Relaxed structures: Pm-3m NbRh3(100) on Fd-3m Si(100)

1 cell of NbRh3(100) on 1 of Si(100), with [001] along [011]; the film is strained by −0.5% and −0.5% in the plane and +0.6% along its normal. The learned potential PET-MAD placed the film on the substrate, for up to three pairs of terminations. DFT then relaxed up to 6 Å on each side of the interface, with the rest of the substrate held and the rest of the film rigid, and the same atoms of each slab alone.

The slab of Fd-3m Si(100) alone (2 H and 17 Si atoms), relaxed in r2SCAN+rVV10:
19
Lattice="3.8403 0 0 0 3.8403 0 0 0 36" pbc="T T F"
H 1.923 1.659 6.503
H 1.915 3.691 7.653
Si 1.92 2.223 7.877
Si 3.839 1.895 9.168
Si 0 3.818 10.525
Si 1.92 0.002 11.881
Si 1.92 1.92 13.236
Si 0 1.92 14.593
Si 0 0 15.951
Si 1.92 0 17.309
Si 1.92 1.92 18.666
Si 0 1.92 20.024
Si 0 0 21.382
Si 1.92 0 22.74
Si 1.92 1.92 24.097
Si 3.839 1.919 25.46
Si 0.014 3.839 26.829
Si 1.95 3.839 28.218
Si 1.309 1.919 29.416

The strained slab of Pm-3m NbRh3(100) alone (3 Nb and 9 Rh atoms), relaxed in r2SCAN+rVV10:
12
Lattice="3.8403 0 0 0 3.8403 0 0 0 23.04" pbc="T T F"
Rh 3.835 1.916 6.735
Rh 1.915 3.836 6.735
Nb 3.835 3.836 8.49
Rh 1.915 1.916 8.593
Rh 3.835 1.916 10.526
Rh 1.915 3.836 10.526
Rh 1.916 1.916 12.444
Nb 3.834 3.837 12.407
Rh 3.836 1.914 14.402
Rh 1.913 3.835 14.401
Nb 3.836 3.836 16.234
Rh 1.918 1.914 16.267

The interface (2 H, 3 Nb, 9 Rh and 17 Si atoms), relaxed in r2SCAN+rVV10:
31
Lattice="3.8403 0 0 0 3.8403 0 0 0 48" pbc="T T F"
H 1.923 1.659 6.914
H 1.915 3.691 8.064
Si 1.92 2.223 8.288
Si 3.839 1.895 9.579
Si 0 3.818 10.935
Si 1.92 0.002 12.291
Si 1.92 1.92 13.646
Si 0 1.92 15.004
Si 0 0 16.361
Si 1.92 0 17.719
Si 1.92 1.92 19.077
Si 0 1.92 20.435
Si 0 0 21.792
Si 1.92 0 23.15
Si 1.92 1.92 24.508
Si 0 1.917 25.864
Si 3.838 3.837 27.22
Si 1.917 3.834 28.565
Si 1.915 1.914 29.914
Rh 3.836 1.913 31.526
Nb 1.916 3.833 31.686
Rh 1.915 1.912 33.475
Rh 3.836 3.833 33.477
Rh 3.836 1.912 35.441
Nb 1.915 3.833 35.483
Rh 1.916 1.912 37.369
Rh 3.835 3.832 37.368
Rh 3.835 1.912 39.313
Nb 1.915 3.833 39.352
Rh 1.917 1.913 41.122
Rh 3.838 3.831 41.122

The strained slab of Pm-3m NbRh3(100) alone (3 Nb and 9 Rh atoms), relaxed in r2SCAN+rVV10:
12
Lattice="3.8403 0 0 0 3.8403 0 0 0 23.04" pbc="T T F"
Rh 3.832 1.909 6.697
Nb 1.913 3.829 6.861
Rh 1.913 1.909 8.624
Rh 3.833 3.829 8.624
Rh 3.833 1.909 10.589
Nb 1.913 3.829 10.633
Rh 1.913 1.909 12.513
Rh 3.832 3.829 12.512
Rh 3.833 1.909 14.457
Nb 1.913 3.829 14.497
Rh 1.915 1.909 16.266
Rh 3.836 3.827 16.266
